Relaxed structures from a DFT study of interstitial H near the interface of SiO2 on Si0.5Ge0.5(001) strained to Si

They can include metastable forms and reference structures, such as a clean host or a free molecule. Learned potentials proposed many of the starting structures, and made any amorphous part.

A periodic cell (Ge44H7O69Si89, charge -1), relaxed in r2SCAN:
209
Lattice="10.8886 0 0 0 10.8886 0 0.5626 0.159 30.5215" pbc="T T T"
O 2.867 8.169 0.127
O 8.377 2.678 0.243
Si 4.412 4.149 0.625
Si 1.697 7.094 0.585
Si 3.934 9.329 0.631
Si 1.328 1.244 0.699
Si 7.289 1.548 0.761
Si 9.444 3.792 0.838
Si 7.511 7.361 0.76
Si 9.151 9.112 0.752
Si 2.812 5.403 1.856
Ge 5.628 8.242 1.939
Ge 5.733 2.808 2.048
Si 8.319 5.507 1.998
Ge 0.152 8.242 1.968
Si 2.817 10.888 2.006
Si 8.293 10.834 2.117
Ge 0.11 2.64 2.163
Ge 4.215 6.775 3.303
Ge 4.23 1.399 3.357
Si 1.543 4.094 3.381
Ge 9.724 6.802 3.428
Si 1.501 9.566 3.437
Si 7.031 4.172 3.476
Si 6.89 9.566 3.48
Ge 9.634 1.28 3.562
Si 2.892 8.191 4.745
Si 2.903 2.785 4.777
Ge 0.191 5.41 4.845
Ge 5.57 5.452 4.833
Si 8.321 8.209 4.789
Ge 5.549 0.026 4.868
Si 8.338 2.782 4.86
Ge 0.165 10.831 4.936
Ge 1.578 1.411 6.224
Ge 6.979 1.411 6.25
Si 4.206 4.099 6.232
Ge 1.584 6.832 6.214
Ge 6.993 6.844 6.221
Si 4.177 9.529 6.22
Si 9.687 4.087 6.258
Si 9.626 9.502 6.269
Si 2.887 5.44 7.641
Si 8.327 5.435 7.618
Ge 0.166 8.193 7.639
Ge 5.604 8.237 7.636
Si 2.875 10.887 7.627
Si 8.309 10.883 7.645
Ge 0.189 2.769 7.666
Ge 5.6 2.794 7.655
Ge 4.222 1.377 9.038
Si 7.007 4.119 9.047
Ge 4.225 6.83 9.049
Ge 9.669 6.797 9.039
Si 1.531 9.568 9.026
Ge 9.664 1.369 9.053
Si 1.572 4.107 9.066
Si 6.977 9.568 9.066
Si 8.334 2.776 10.45
Si 8.33 8.2 10.42
Si 2.879 8.254 10.417
Si 2.918 2.769 10.457
Ge 5.633 5.447 10.458
Ge 11.056 5.421 10.461
Ge 5.609 10.918 10.481
Ge 11.05 10.87 10.472
Ge 1.566 6.853 11.818
Si 9.636 9.52 11.841
Si 4.19 9.589 11.849
Ge 1.58 1.381 11.856
Ge 7.004 1.423 11.903
Si 4.27 4.101 11.863
Si 9.671 4.09 11.866
Ge 7.022 6.837 11.877
Ge 11.091 2.779 13.243
Si 2.946 5.491 13.191
Ge 10.998 8.163 13.235
Ge 5.607 8.277 13.208
Si 8.345 5.42 13.289
Si 2.889 10.902 13.316
Si 8.331 10.861 13.253
Ge 5.62 2.807 13.359
Si 1.633 4.165 14.548
Ge 9.743 1.303 14.621
Ge 4.287 6.87 14.625
Si 1.491 9.486 14.607
Ge 9.645 6.798 14.736
Si 6.935 9.584 14.671
Ge 4.172 1.46 14.768
Si 7.061 4.135 14.777
Ge 11.136 5.393 16.027
Si 2.841 8.184 16.002
Si 11.037 10.735 16.031
Si 8.47 2.703 16.058
Si 2.777 2.877 16.087
Ge 5.709 5.598 16.128
Si 8.227 8.203 16.067
Ge 5.616 10.956 16.146
O 1.226 0.574 17.011
Si 10.273 3.586 17.283
Si 4.06 4.415 17.285
Si 7.329 1.171 17.428
Si 1.813 6.557 17.362
Si 4.047 9.623 17.373
Si 9.4 9.715 17.36
Ge 6.905 7.092 17.736
Si 1.096 1.997 17.849
O 2.99 5.535 17.88
O 8.347 10.861 17.907
H 3.178 10.543 18.148
O 4.969 3.86 18.53
H 9.817 4.076 18.601
O 1.078 7.162 18.692
O 9.948 8.906 18.687
O 6.788 1.94 18.77
O 2.384 2.327 18.837
Si 5.383 8.519 18.882
O 10.875 1.361 19.012
Si 6.25 3.351 19.352
O 7.486 4.415 19.417
Si 10.6 7.611 19.416
O 9.562 6.356 19.461
Si 7.976 5.966 19.613
H 2.306 2.187 19.786
O 5.986 9.778 19.791
O 4.745 7.488 20.012
Si 10.728 1.237 20.585
O 5.708 3.124 20.853
O 10.998 8.079 20.919
O 9.163 1.155 21.05
O 0.552 10.752 21.135
O 7.699 6.295 21.206
O 4.613 0.754 21.265
O 0.552 2.523 21.269
Si 5.589 10.354 21.254
O 3.136 2.854 21.602
Si 4.513 7.62 21.609
Si 4.645 2.303 21.736
Si 10.857 9.41 21.822
O 2.991 7.18 21.934
O 1.505 4.897 21.951
O 4.813 9.159 22.043
O 6.937 10.822 22
Si 1.66 3.277 22.148
O 9.274 9.643 22.12
Si 8.51 0.181 22.168
O 5.486 6.657 22.469
Si 6.985 6.087 22.644
Si 2.276 6.029 22.81
O 6.959 4.526 23.107
O 0.745 9.174 23.22
O 5.183 2.493 23.258
O 8.749 0.866 23.609
O 3.429 5.217 23.61
O 1.41 2.809 23.672
O 7.691 6.929 23.845
O 1.315 6.703 23.916
Si 6.184 3.474 24.072
H 1.896 3.237 24.385
Si 0.637 8.086 24.403
O 9.993 7.774 24.732
O 7.202 2.549 24.921
Si 8.08 1.194 25.027
O 5.323 4.339 25.142
Si 3.908 5.104 25.136
Si 8.566 7.212 25.174
O 7.155 10.814 25.474
O 1.342 8.656 25.727
O 2.743 4.201 25.826
O 4.043 6.562 25.806
O 8.747 5.817 26
O 9.301 1.453 26.058
O 7.918 8.345 26.15
O 5.406 8.838 26.223
Si 6.861 9.541 26.436
H 2.833 10.601 26.355
O 0.769 2.683 26.696
Si 4.517 7.656 26.904
Si 2.123 9.441 26.902
Si 2.052 3.561 27.137
Si 10.156 2.247 27.167
O 9.371 3.633 27.502
Si 8.991 5.214 27.482
O 3.206 8.38 27.527
O 3.155 2.621 27.849
O 5.326 4.162 27.909
O 5.387 6.843 28.015
O 1.068 9.963 28.018
O 6.92 10.137 27.95
O 1.655 4.781 28.109
O 5.425 1.46 28.236
O 10.215 6.054 28.171
O 7.62 5.405 28.314
O 10.347 1.202 28.398
Si 4.612 2.829 28.515
Si 6.035 5.469 28.586
Si 6.178 0.234 29.001
Si 0.599 5.553 29.055
Si 11.03 10.772 29.069
O 9.926 9.756 29.693
O 1.413 6.747 29.779
H 7.777 7.292 29.849
O 5.092 10.243 29.822
O 7.266 0.918 29.974
O 4.472 3.131 30.102
O 10.908 4.493 30.114
H 2.466 2.312 30.232
O 5.774 5.396 30.19
O 1 0.328 30.359

A periodic cell (Ge44H7O69Si89, charge +1), relaxed in r2SCAN:
209
Lattice="10.8886 0 0 0 10.8886 0 0.5626 0.159 30.5215" pbc="T T T"
O 2.866 8.15 0.14
O 8.38 2.661 0.253
Si 4.39 4.138 0.631
Si 1.692 7.076 0.587
Si 3.934 9.313 0.629
Si 1.316 1.228 0.705
Si 9.136 9.095 0.747
Si 7.283 1.536 0.758
Si 9.45 3.776 0.835
Si 7.499 7.341 0.759
Si 2.799 5.389 1.872
Ge 5.622 8.223 1.943
Ge 5.721 2.794 2.044
Si 8.315 5.489 1.993
Ge 0.139 8.226 1.961
Si 2.811 10.871 2.004
Si 8.279 10.816 2.115
Ge 0.111 2.629 2.172
Ge 4.208 6.759 3.305
Ge 4.221 1.383 3.356
Si 1.535 4.077 3.397
Ge 9.715 6.785 3.425
Si 1.491 9.546 3.429
Si 7.023 4.153 3.469
Si 6.881 9.548 3.483
Ge 9.624 1.26 3.553
Si 2.882 8.172 4.741
Si 2.895 2.761 4.787
Ge 0.175 5.393 4.85
Ge 5.561 5.431 4.828
Si 8.312 8.189 4.791
Si 8.328 2.761 4.851
Ge 0.149 10.807 4.926
Ge 5.535 10.895 4.867
Ge 1.556 1.379 6.222
Ge 6.97 1.391 6.242
Si 4.202 4.081 6.234
Ge 1.575 6.812 6.211
Ge 6.981 6.821 6.219
Si 4.161 9.508 6.216
Si 9.669 4.065 6.256
Si 9.618 9.482 6.269
Si 2.878 5.421 7.638
Si 8.308 5.409 7.618
Ge 0.159 8.168 7.636
Ge 5.588 8.214 7.629
Si 2.847 10.851 7.625
Si 8.298 10.865 7.639
Ge 0.171 2.745 7.662
Ge 5.596 2.772 7.652
Ge 4.192 1.358 9.009
Ge 9.66 6.769 9.028
Si 1.52 9.524 9.045
Ge 9.646 1.349 9.057
Si 1.558 4.084 9.054
Si 6.993 4.096 9.056
Ge 4.214 6.808 9.053
Si 6.962 9.548 9.05
Si 2.902 2.746 10.442
Si 2.869 8.207 10.448
Si 8.315 8.173 10.394
Ge 5.565 10.895 10.441
Si 8.322 2.76 10.463
Ge 5.613 5.422 10.467
Ge 11.048 5.391 10.453
Ge 11.033 10.842 10.47
Ge 1.576 1.355 11.844
Si 9.61 9.488 11.819
Si 4.19 9.569 11.847
Ge 6.934 1.405 11.863
Si 4.231 4.077 11.864
Si 9.678 4.073 11.876
Ge 1.551 6.789 11.853
Ge 7.02 6.816 11.863
Ge 11.077 2.72 13.249
Ge 10.98 8.139 13.221
Ge 5.606 8.249 13.198
Si 8.231 10.811 13.173
Si 2.926 5.417 13.26
Si 8.36 5.422 13.279
Si 2.877 10.879 13.307
Ge 5.595 2.815 13.36
Ge 9.62 1.252 14.501
Si 1.574 4.081 14.646
Ge 4.284 6.858 14.624
Si 1.489 9.454 14.578
Si 7.049 4.155 14.745
Si 6.935 9.541 14.671
Ge 4.232 1.358 14.784
Ge 9.653 6.791 14.752
Si 10.978 10.762 15.865
Si 8.392 2.657 15.974
Si 2.83 8.166 15.987
Si 3.105 3.009 16.099
Ge 11.14 5.407 16.094
Ge 5.868 5.749 16.112
Si 8.301 8.258 16.082
Ge 5.647 10.878 16.193
O 1.093 1.004 16.559
Si 10.057 3.669 17.271
Si 4.28 4.622 17.312
Si 7.343 1.163 17.434
Si 1.846 6.576 17.405
Si 3.992 9.613 17.374
Si 9.487 9.769 17.376
Si 0.696 2.005 17.757
O 2.321 2.577 17.825
Ge 6.967 7.227 17.785
O 3.054 5.564 17.902
O 8.449 10.935 17.926
H 3.061 10.572 18.035
H 2.695 3.025 18.602
O 4.965 3.885 18.603
H 9.64 4.031 18.636
O 6.835 2.007 18.735
O 1.134 7.171 18.741
O 10.047 8.957 18.688
Si 5.351 8.577 18.911
O 11.167 1.162 19.054
Si 6.319 3.401 19.373
O 7.504 4.512 19.368
O 9.599 6.417 19.468
Si 10.658 7.659 19.458
Si 8.01 6.048 19.659
O 5.964 9.861 19.75
O 4.766 7.536 20.043
Si 10.908 1.227 20.66
O 5.855 3.131 20.877
O 11.06 8.132 20.948
O 9.326 1.191 21.028
O 0.696 2.612 21.113
O 7.748 6.316 21.246
Si 5.643 10.422 21.246
O 4.652 0.809 21.266
O 0.7 10.777 21.27
O 3.262 2.992 21.413
Si 4.715 2.363 21.724
Si 4.564 7.678 21.655
O 1.591 4.969 21.898
Si 10.932 9.43 21.908
O 7.031 10.913 21.884
Si 1.799 3.353 22.038
O 3.039 7.268 21.994
Si 8.593 0.248 22.147
O 4.918 9.214 22.055
O 9.345 9.703 22.124
O 5.529 6.686 22.475
Si 7.02 6.108 22.692
Si 2.331 6.076 22.83
O 6.981 4.545 23.133
O 5.17 2.555 23.26
O 0.778 9.162 23.306
O 1.578 2.777 23.522
O 8.768 0.943 23.582
O 3.476 5.242 23.611
O 1.337 6.689 23.934
O 7.716 6.955 23.879
Si 6.194 3.501 24.104
H 1.986 3.196 24.289
Si 0.663 8.054 24.478
O 10.018 7.737 24.773
O 7.191 2.541 24.929
Si 8.088 1.196 25.022
O 5.34 4.367 25.17
Si 3.912 5.112 25.157
Si 8.583 7.207 25.226
O 7.183 10.789 25.423
O 2.74 4.182 25.793
O 4.022 6.566 25.836
O 1.366 8.599 25.804
O 8.726 5.801 26.032
O 9.302 1.441 26.055
O 7.95 8.354 26.185
O 5.431 8.819 26.2
Si 6.874 9.543 26.425
H 2.821 10.595 26.361
O 0.764 2.669 26.661
Si 4.541 7.658 26.92
Si 2.147 9.433 26.951
Si 2.04 3.553 27.112
Si 10.162 2.231 27.166
O 9.377 3.613 27.513
Si 8.983 5.19 27.513
O 3.257 8.403 27.571
O 3.136 2.62 27.84
O 5.301 4.162 27.922
O 6.912 10.166 27.925
O 5.421 6.84 28.015
O 1.634 4.777 28.073
O 1.097 9.951 28.069
O 10.198 6.042 28.2
O 5.399 1.459 28.253
O 10.362 1.186 28.394
O 7.616 5.359 28.352
Si 4.585 2.828 28.523
Si 6.03 5.455 28.602
Si 6.168 0.235 28.999
Si 0.599 5.534 29.053
Si 11.023 10.758 29.088
O 9.909 9.739 29.69
O 1.424 6.721 29.779
O 5.102 10.221 29.825
H 7.757 7.273 29.851
O 7.26 0.914 29.971
O 4.434 3.13 30.111
O 10.929 4.466 30.12
H 2.443 2.275 30.213
O 5.751 5.392 30.206
O 0.949 0.313 30.409

A periodic cell (Ge44H7O69Si89, charge +1), relaxed in r2SCAN:
209
Lattice="10.8886 0 0 0 10.8886 0 0.5626 0.159 30.5215" pbc="T T T"
O 2.87 8.153 0.148
O 8.387 2.66 0.261
Si 4.396 4.144 0.629
Si 1.699 7.077 0.596
Si 3.937 9.316 0.638
Si 1.321 1.23 0.712
Si 9.14 9.096 0.743
Si 7.287 1.538 0.769
Si 9.455 3.776 0.844
Si 7.503 7.341 0.761
Si 2.803 5.387 1.877
Ge 5.625 8.22 1.948
Ge 5.719 2.793 2.047
Si 8.314 5.487 1.998
Ge 0.139 8.223 1.965
Si 2.809 10.868 2.014
Si 8.281 10.811 2.118
Ge 0.112 2.624 2.182
Ge 4.21 6.752 3.312
Ge 4.221 1.38 3.361
Si 1.539 4.073 3.402
Ge 9.715 6.782 3.429
Si 1.488 9.54 3.436
Si 7.02 4.149 3.473
Si 6.883 9.543 3.488
Ge 9.624 1.252 3.56
Si 2.877 8.163 4.744
Si 2.892 2.754 4.795
Ge 5.558 5.418 4.839
Si 8.309 8.18 4.796
Si 8.322 2.751 4.853
Ge 0.172 5.385 4.853
Ge 0.144 10.794 4.936
Ge 5.533 10.887 4.871
Ge 1.552 1.369 6.225
Ge 6.966 1.38 6.249
Si 4.197 4.067 6.249
Ge 1.571 6.804 6.216
Ge 6.978 6.81 6.223
Si 4.156 9.498 6.218
Si 9.665 4.054 6.255
Si 9.611 9.47 6.28
Si 2.869 5.411 7.646
Si 8.302 5.392 7.619
Ge 0.151 8.154 7.647
Ge 5.578 8.2 7.629
Si 2.838 10.837 7.627
Si 8.287 10.851 7.648
Ge 0.159 2.728 7.661
Ge 5.589 2.75 7.668
Ge 4.182 1.328 9.024
Si 1.545 4.065 9.049
Ge 9.65 6.746 9.035
Si 1.51 9.517 9.05
Ge 9.636 1.335 9.064
Si 6.99 4.08 9.062
Ge 4.208 6.799 9.059
Si 6.946 9.53 9.054
Si 2.886 2.729 10.437
Si 2.855 8.197 10.45
Si 8.3 8.154 10.392
Si 8.309 2.736 10.474
Ge 5.608 5.406 10.468
Ge 11.031 5.358 10.456
Ge 11.024 10.832 10.479
Ge 5.545 10.853 10.464
Ge 1.542 6.764 11.833
Si 9.593 9.466 11.812
Ge 1.565 1.35 11.851
Ge 6.913 1.379 11.868
Si 9.669 4.039 11.893
Si 4.223 4.057 11.852
Ge 7.011 6.798 11.872
Si 4.161 9.534 11.887
Si 2.907 5.389 13.239
Ge 10.961 8.098 13.192
Ge 5.591 8.197 13.239
Si 8.212 10.782 13.17
Ge 11.082 2.708 13.281
Si 8.355 5.411 13.286
Si 2.861 10.891 13.325
Ge 5.544 2.768 13.355
Ge 9.6 1.22 14.493
Si 1.452 9.434 14.528
Si 1.604 4.084 14.661
Si 7.033 4.09 14.717
Ge 4.239 6.784 14.685
Si 6.901 9.534 14.687
Ge 4.174 1.394 14.839
Ge 9.665 6.763 14.763
Si 10.885 10.648 15.841
Si 8.376 2.629 15.954
Si 2.804 8.196 15.954
Ge 11.154 5.387 16.116
Ge 5.987 5.772 16.099
Si 8.228 8.179 16.064
Si 3.044 3.022 16.224
Ge 5.616 10.894 16.201
O 1.022 0.782 16.6
Si 10.064 3.6 17.221
Si 7.314 1.175 17.438
Si 1.846 6.642 17.389
Si 3.985 9.598 17.37
Si 9.389 9.712 17.385
O 2.203 2.598 17.641
Si 0.718 1.935 17.692
O 3.163 5.791 17.886
Ge 6.974 7.146 17.865
O 8.393 10.915 17.917
Si 3.839 4.307 18.035
H 3.073 10.537 18.083
O 5.497 4.309 18.187
H 9.644 3.983 18.579
O 6.854 2.062 18.743
O 1.145 7.28 18.708
O 9.967 8.956 18.716
Si 5.341 8.547 18.906
O 11.165 1.194 19.055
Si 6.433 3.524 19.299
H 3.396 3.788 19.324
O 9.685 6.428 19.535
Si 10.689 7.713 19.48
O 7.715 4.474 19.582
O 5.983 9.841 19.704
Si 8.117 6.047 19.752
O 4.778 7.527 20.062
Si 10.893 1.276 20.646
O 5.577 3.342 20.638
O 11.13 8.206 20.946
O 9.304 1.192 21
O 4.727 0.882 21.115
O 0.614 2.678 21.133
Si 5.655 10.455 21.18
O 7.782 6.446 21.29
O 0.708 10.852 21.303
Si 4.694 2.415 21.638
O 3.173 2.9 21.635
Si 4.564 7.73 21.667
O 1.606 5.016 21.861
Si 10.965 9.489 21.921
O 7.042 10.889 21.854
O 3.046 7.31 22.006
O 4.875 9.29 22.003
Si 8.597 0.246 22.127
Si 1.7 3.394 22.088
O 9.369 9.711 22.12
O 5.548 6.781 22.517
Si 7.039 6.198 22.723
Si 2.335 6.104 22.817
O 5.354 2.555 23.104
O 7.018 4.622 23.111
O 0.799 9.204 23.324
O 8.765 0.938 23.564
O 1.318 2.946 23.586
O 3.477 5.262 23.595
O 1.342 6.713 23.925
O 7.726 7.02 23.927
Si 6.254 3.523 24.043
H 1.799 3.302 24.341
Si 0.688 8.082 24.483
O 10.047 7.767 24.801
O 7.244 2.584 24.901
Si 8.109 1.217 25.007
O 5.332 4.319 25.107
Si 3.929 5.11 25.132
Si 8.612 7.248 25.263
O 7.191 10.827 25.439
O 2.749 4.211 25.796
O 4.084 6.557 25.822
O 1.411 8.614 25.803
O 9.331 1.452 26.034
O 8.739 5.832 26.053
O 7.995 8.4 26.224
O 5.465 8.825 26.191
Si 6.894 9.572 26.436
H 2.86 10.605 26.393
O 0.787 2.678 26.657
Si 4.581 7.657 26.908
Si 2.184 9.434 26.962
Si 2.059 3.565 27.11
Si 10.185 2.235 27.153
O 9.401 3.617 27.505
Si 9.002 5.193 27.521
O 3.294 8.392 27.565
O 3.156 2.627 27.828
O 5.32 4.171 27.913
O 6.914 10.178 27.941
O 5.461 6.847 28.01
O 1.65 4.775 28.089
O 1.126 9.94 28.082
O 10.216 6.043 28.212
O 5.412 1.469 28.258
O 10.383 1.18 28.375
O 7.639 5.346 28.37
Si 4.601 2.84 28.517
Si 6.051 5.459 28.604
Si 6.17 0.244 29.011
Si 0.613 5.532 29.065
Si 11.04 10.757 29.083
O 9.922 9.742 29.689
O 1.435 6.722 29.788
O 5.101 10.234 29.838
H 7.758 7.273 29.854
O 7.264 0.918 29.984
O 4.44 3.143 30.103
O 10.939 4.467 30.133
H 2.46 2.28 30.229
O 5.758 5.398 30.206
O 0.956 0.322 30.407

A periodic cell (Ge44H7O69Si89, net moment 1 μB), relaxed in r2SCAN:
209
Lattice="10.8886 0 0 0 10.8886 0 0.5626 0.159 30.5215" pbc="T T T"
O 2.87 8.165 0.133
O 8.388 2.673 0.251
Si 4.401 4.152 0.635
Si 1.696 7.091 0.584
Si 3.945 9.325 0.622
Si 1.327 1.249 0.708
Si 9.148 9.11 0.743
Si 7.292 1.549 0.762
Si 9.456 3.79 0.836
Si 7.509 7.357 0.757
Si 2.802 5.401 1.869
Ge 5.628 8.236 1.941
Ge 5.73 2.808 2.049
Si 8.32 5.504 1.992
Ge 0.146 8.239 1.964
Si 2.823 10.886 1.999
Si 8.287 10.827 2.115
Ge 0.113 2.642 2.175
Ge 4.21 6.773 3.304
Ge 4.226 1.397 3.359
Si 1.538 4.091 3.399
Ge 9.719 6.8 3.428
Si 1.498 9.564 3.427
Si 7.029 4.171 3.471
Si 6.885 9.562 3.483
Ge 9.626 1.274 3.557
Si 2.883 8.186 4.74
Si 2.896 2.774 4.79
Ge 5.563 5.445 4.83
Si 8.313 8.202 4.795
Si 8.328 2.775 4.853
Ge 0.176 5.406 4.854
Ge 0.153 10.82 4.927
Ge 5.539 10.908 4.871
Ge 1.555 1.394 6.226
Ge 6.97 1.408 6.246
Si 4.201 4.097 6.237
Ge 1.575 6.83 6.213
Ge 6.979 6.836 6.223
Si 4.161 9.521 6.219
Si 9.666 4.076 6.26
Si 9.62 9.497 6.272
Si 2.876 5.438 7.641
Si 8.303 5.419 7.622
Ge 0.157 8.182 7.643
Ge 5.582 8.226 7.635
Si 2.843 10.862 7.629
Si 8.298 10.881 7.642
Ge 0.166 2.756 7.667
Ge 5.593 2.787 7.657
Ge 4.183 1.374 9.009
Ge 9.656 6.778 9.029
Si 6.957 9.566 9.05
Ge 9.645 1.359 9.069
Si 1.548 4.104 9.053
Si 6.987 4.11 9.066
Ge 4.208 6.823 9.062
Si 1.518 9.536 9.056
Si 2.888 2.764 10.435
Si 8.31 8.185 10.387
Ge 5.553 10.908 10.439
Si 8.322 2.773 10.471
Ge 5.601 5.435 10.478
Ge 11.041 5.408 10.463
Si 2.859 8.215 10.466
Ge 11.032 10.851 10.486
Ge 1.57 1.38 11.849
Si 9.605 9.479 11.826
Ge 6.92 1.421 11.855
Si 4.203 4.095 11.866
Si 9.676 4.087 11.891
Ge 1.541 6.795 11.879
Ge 7.014 6.84 11.861
Si 4.179 9.588 11.857
Si 8.206 10.807 13.149
Ge 5.597 8.264 13.202
Ge 11.084 2.743 13.269
Ge 5.571 2.819 13.339
Si 2.892 5.407 13.293
Si 8.348 5.447 13.28
Ge 10.968 8.138 13.257
Si 2.877 10.914 13.314
Ge 9.592 1.26 14.463
Ge 4.271 6.872 14.618
Si 1.469 9.503 14.581
Si 1.593 4.045 14.717
Si 7.011 4.185 14.716
Si 6.932 9.554 14.679
Ge 4.22 1.409 14.793
Ge 9.631 6.782 14.798
Si 8.338 2.664 15.866
Si 10.917 10.787 15.867
Si 2.839 8.225 15.959
Ge 11.133 5.387 16.121
Ge 5.816 5.736 16.118
Si 8.279 8.27 16.112
Si 3.095 2.958 16.237
Ge 5.658 10.925 16.174
O 0.956 1.075 16.521
Si 1.842 6.643 17.348
Si 7.349 1.237 17.409
Si 4.234 4.631 17.361
Si 4.001 9.658 17.353
Si 9.452 9.807 17.395
O 2.517 2.465 17.746
Si 0.951 2.003 17.842
Ge 6.929 7.214 17.777
O 8.437 0.112 17.92
Si 10.619 3.948 17.938
O 3.052 5.66 17.88
H 3.061 10.609 18.01
H 9.224 3.702 18.323
O 6.82 2.084 18.698
O 5.013 4.049 18.67
O 1.109 7.279 18.663
O 10.001 9.031 18.737
Si 5.325 8.579 18.893
O 0.49 1.058 19.083
H 0.423 4.564 19.106
Si 6.324 3.457 19.396
O 9.588 6.474 19.436
Si 10.653 7.713 19.437
O 7.542 4.535 19.46
Si 8.011 6.088 19.666
O 5.962 9.845 19.745
O 4.724 7.549 20.033
Si 11.011 1.153 20.656
O 5.875 3.113 20.893
O 11.082 8.116 20.944
O 9.409 1.091 20.97
O 0.714 2.551 21.184
O 4.707 0.781 21.322
O 7.789 6.389 21.262
Si 5.683 10.39 21.25
O 0.784 10.727 21.342
O 3.294 2.946 21.53
Si 4.565 7.664 21.647
Si 4.759 2.339 21.759
O 1.62 4.934 21.916
Si 10.989 9.385 21.943
O 7.098 10.846 21.856
O 3.046 7.254 22.025
Si 8.655 0.213 22.121
Si 1.815 3.315 22.08
O 4.958 9.184 22.069
O 9.412 9.672 22.202
O 5.531 6.651 22.444
Si 7.037 6.128 22.682
Si 2.363 6.035 22.842
O 7.037 4.563 23.128
O 5.261 2.534 23.288
O 0.84 9.079 23.336
O 8.788 0.975 23.533
O 1.554 2.799 23.586
O 3.526 5.215 23.615
O 7.682 6.982 23.9
O 1.38 6.614 23.981
Si 6.264 3.513 24.105
H 2.011 3.213 24.325
Si 0.689 7.976 24.501
O 10.035 7.661 24.756
O 7.274 2.577 24.947
Si 8.147 1.214 24.989
O 5.405 4.378 25.174
Si 3.974 5.115 25.155
Si 8.583 7.202 25.226
O 7.238 10.812 25.412
O 2.807 4.202 25.826
O 4.083 6.58 25.817
O 1.347 8.518 25.857
O 9.379 1.432 26.013
O 8.691 5.798 26.042
O 8.004 8.379 26.187
O 5.482 8.838 26.192
H 2.794 10.553 26.294
Si 6.923 9.568 26.414
O 0.803 2.695 26.66
Si 4.593 7.67 26.904
Si 2.158 9.401 26.942
Si 10.203 2.233 27.142
Si 2.079 3.57 27.122
O 9.394 3.601 27.492
Si 8.992 5.176 27.508
O 3.307 8.409 27.557
O 3.156 2.619 27.858
O 5.316 4.172 27.927
O 6.947 10.188 27.918
O 5.472 6.85 28.002
O 1.668 4.786 28.092
O 1.139 9.945 28.079
O 10.218 6.031 28.173
O 5.423 1.469 28.251
O 10.398 1.184 28.369
O 7.643 5.334 28.382
Si 4.609 2.835 28.529
Si 6.054 5.461 28.606
Si 6.191 0.242 28.995
Si 0.611 5.543 29.049
Si 11.054 10.763 29.08
O 9.933 9.752 29.686
O 1.421 6.742 29.775
H 7.767 7.289 29.848
O 5.123 10.223 29.813
O 7.274 0.922 29.975
O 4.462 3.133 30.116
O 10.931 4.482 30.117
H 2.452 2.308 30.225
O 5.753 5.41 30.206
O 0.973 0.333 30.399
